Relaxed crystal structures

Ba5YO6 (C2/m), relaxed in r2SCAN+rVV10:
{"group": "C2/m", "cell": {"a": 6.584, "b": 11.415, "c": 6.536, "beta": 109.49}, "sites": [["Ba", "2a", 0, 0, 0], ["Ba", "4g", 0, 0.3336, 0], ["Ba", "4h", 0, 0.167, 0.5], ["Y", "2d", 0, 0.5, 0.5], ["O", "4i", 0.286, 0, 0.7285], ["O", "8j", 0.2189, 0.3556, 0.721]]}

Ba3Ag2O4Br2 (I4/mmm), relaxed in r2SCAN+rVV10:
{"group": "I4/mmm", "cell": {"a": 4.294, "c": 24.159}, "sites": [["Ba", "2b", 0, 0, 0.5], ["Ba", "4e", 0, 0, 0.3515], ["Ag", "4e", 0, 0, 0.0721], ["O", "8g", 0, 0.5, 0.0753], ["Br", "4e", 0, 0, 0.2038]]}

Ba4AgPd2O6Br2 (I4/mmm), relaxed in r2SCAN+rVV10:
{"group": "I4/mmm", "cell": {"a": 4.17, "c": 32.286}, "sites": [["Ba", "4e", 0, 0, 0.4427], ["Ba", "4e", 0, 0, 0.3288], ["Ag", "2a", 0, 0, 0], ["Pd", "4e", 0, 0, 0.1093], ["O", "4c", 0, 0.5, 0], ["O", "8g", 0, 0.5, 0.1155], ["Br", "4e", 0, 0, 0.2148]]}

Ba3Pd2O4Br2 (I4/mmm), relaxed in r2SCAN+rVV10:
{"group": "I4/mmm", "cell": {"a": 4.133, "c": 25.205}, "sites": [["Ba", "2b", 0, 0, 0.5], ["Ba", "4e", 0, 0, 0.3527], ["Pd", "4e", 0, 0, 0.0672], ["O", "8g", 0, 0.5, 0.0755], ["Br", "4e", 0, 0, 0.2044]]}

Ba3Ti2O5Br2 (I4/mmm), relaxed in r2SCAN+rVV10:
{"group": "I4/mmm", "cell": {"a": 4.132, "c": 25.462}, "sites": [["Ba", "2b", 0, 0, 0.5], ["Ba", "4e", 0, 0, 0.3501], ["Ti", "4e", 0, 0, 0.074], ["O", "2a", 0, 0, 0], ["O", "8g", 0, 0.5, 0.0826], ["Br", "4e", 0, 0, 0.2029]]}

Ba3Ti2O6Br (P4/nmm), relaxed in r2SCAN+rVV10:
{"group": "P4/nmm", "origin": 2, "cell": {"a": 4.044, "c": 23.816}, "sites": [["Ba", "2c", 0.25, 0.25, 0.9404], ["Ba", "2c", 0.25, 0.25, 0.78], ["Ba", "2c", 0.25, 0.25, 0.6125], ["Ti", "2c", 0.25, 0.25, 0.1351], ["Ti", "2c", 0.25, 0.25, 0.3012], ["O", "2c", 0.25, 0.25, 0.0551], ["O", "2c", 0.25, 0.25, 0.2247], ["O", "4f", 0.75, 0.25, 0.1391], ["O", "4f", 0.75, 0.25, 0.3141], ["Br", "2c", 0.25, 0.25, 0.4485]]}

Ba3ScNbO6Br (P4/nmm), relaxed in r2SCAN+rVV10:
{"group": "P4/nmm", "origin": 2, "cell": {"a": 4.142, "c": 23.734}, "sites": [["Ba", "2c", 0.25, 0.25, 0.9411], ["Ba", "2c", 0.25, 0.25, 0.7719], ["Ba", "2c", 0.25, 0.25, 0.6074], ["Nb", "2c", 0.25, 0.25, 0.1383], ["Sc", "2c", 0.25, 0.25, 0.3086], ["O", "2c", 0.25, 0.25, 0.0526], ["O", "2c", 0.25, 0.25, 0.2252], ["O", "4f", 0.75, 0.25, 0.1394], ["O", "4f", 0.75, 0.25, 0.3204], ["Br", "2c", 0.25, 0.25, 0.4497]]}

Ba6Sc2HfNbO12Br2 (P4mm), relaxed in r2SCAN+rVV10:
{"group": "P4mm", "cell": {"a": 4.164, "c": 23.702}, "sites": [["Ba", "1b", 0.5, 0.5, 0.0585], ["Ba", "1b", 0.5, 0.5, 0.2268], ["Ba", "1b", 0.5, 0.5, 0.3907], ["Ba", "1a", 0, 0, 0.9405], ["Ba", "1a", 0, 0, 0.7677], ["Ba", "1a", 0, 0, 0.6038], ["Nb", "1a", 0, 0, 0.1373], ["Hf", "1b", 0.5, 0.5, 0.8594], ["Sc", "1a", 0, 0, 0.3074], ["Sc", "1b", 0.5, 0.5, 0.6876], ["O", "1a", 0, 0, 0.0517], ["O", "1a", 0, 0, 0.224], ["O", "1b", 0.5, 0.5, 0.9468], ["O", "1b", 0.5, 0.5, 0.7707], ["O", "2c", 0.5, 0, 0.1384], ["O", "2c", 0.5, 0, 0.3188], ["O", "2c", 0.5, 0, 0.8579], ["O", "2c", 0.5, 0, 0.6757], ["Br", "1a", 0, 0, 0.447], ["Br", "1b", 0.5, 0.5, 0.5472]]}

Ba4AgSc2O7Br2 (I4mm), relaxed in r2SCAN+rVV10:
{"group": "I4mm", "cell": {"a": 4.223, "c": 33.006}, "sites": [["Ba", "2a", 0, 0, 0.5], ["Ba", "2a", 0, 0, 0.3821], ["Ba", "2a", 0, 0, 0.6197], ["Ba", "2a", 0, 0, 0.7306], ["Sc", "2a", 0, 0, 0.0586], ["Sc", "2a", 0, 0, 0.9401], ["Ag", "2a", 0, 0, 0.1749], ["O", "2a", 0, 0, -0.0002], ["O", "4b", 0, 0.5, 0.9333], ["O", "4b", 0, 0.5, 0.0676], ["O", "4b", 0, 0.5, 0.1774], ["Br", "2a", 0, 0, 0.8438], ["Br", "2a", 0, 0, 0.2735]]}

Ba5Sc2NbO9Br2 (P4mm), relaxed in r2SCAN:
{"group": "P4mm", "cell": {"a": 4.174, "c": 19.821}, "sites": [["Ba", "1b", 0.5, 0.5, 0.0703], ["Ba", "1b", 0.5, 0.5, 0.272], ["Ba", "1b", 0.5, 0.5, 0.469], ["Ba", "1a", 0, 0, 0.9266], ["Ba", "1a", 0, 0, 0.7348], ["Nb", "1a", 0, 0, 0.1644], ["Sc", "1a", 0, 0, 0.3685], ["Sc", "1b", 0.5, 0.5, 0.8383], ["O", "1a", 0, 0, 0.0619], ["O", "1a", 0, 0, 0.2687], ["O", "1b", 0.5, 0.5, 0.9376], ["O", "2c", 0.5, 0, 0.1659], ["O", "2c", 0.5, 0, 0.3828], ["O", "2c", 0.5, 0, 0.8226], ["Br", "1a", 0, 0, 0.5386], ["Br", "1b", 0.5, 0.5, 0.6661]]}

Ba5Sc2NbO9Br2 (P4mm), relaxed in r2SCAN+rVV10:
{"group": "P4mm", "cell": {"a": 4.165, "c": 19.526}, "sites": [["Ba", "1b", 0.5, 0.5, 0.0709], ["Ba", "1b", 0.5, 0.5, 0.2742], ["Ba", "1b", 0.5, 0.5, 0.4733], ["Ba", "1a", 0, 0, 0.9257], ["Ba", "1a", 0, 0, 0.732], ["Nb", "1a", 0, 0, 0.1658], ["Sc", "1a", 0, 0, 0.3722], ["Sc", "1b", 0.5, 0.5, 0.8363], ["O", "1a", 0, 0, 0.062], ["O", "1a", 0, 0, 0.271], ["O", "1b", 0.5, 0.5, 0.937], ["O", "2c", 0.5, 0, 0.1674], ["O", "2c", 0.5, 0, 0.3863], ["O", "2c", 0.5, 0, 0.8206], ["Br", "1a", 0, 0, 0.5423], ["Br", "1b", 0.5, 0.5, 0.6636]]}

Ba5Sc2NbO9Br2 (P4mm), relaxed in r2SCAN+rVV10:
{"group": "P4mm", "cell": {"a": 5.91, "c": 19.445}, "sites": [["Ba", "2c", 0.5, 0, 0.0709], ["Ba", "2c", 0.5, 0, 0.2719], ["Ba", "2c", 0.5, 0, 0.4733], ["Ba", "1a", 0, 0, 0.9247], ["Ba", "1b", 0.5, 0.5, 0.9273], ["Ba", "1a", 0, 0, 0.7308], ["Ba", "1b", 0.5, 0.5, 0.7322], ["Nb", "1a", 0, 0, 0.1654], ["Sc", "1b", 0.5, 0.5, 0.1667], ["Sc", "1a", 0, 0, 0.3712], ["Nb", "1b", 0.5, 0.5, 0.3789], ["Sc", "2c", 0.5, 0, 0.8353], ["O", "1a", 0, 0, 0.0629], ["O", "1b", 0.5, 0.5, 0.0597], ["O", "1a", 0, 0, 0.2699], ["O", "1b", 0.5, 0.5, 0.2746], ["O", "2c", 0.5, 0, 0.9359], ["O", "4d", 0.241, 0.241, 0.1678], ["O", "4d", 0.2493, 0.2493, 0.3842], ["O", "4d", 0.2493, 0.2493, 0.8189], ["Br", "1a", 0, 0, 0.5406], ["Br", "1b", 0.5, 0.5, 0.537], ["Br", "2c", 0.5, 0, 0.6607]]}
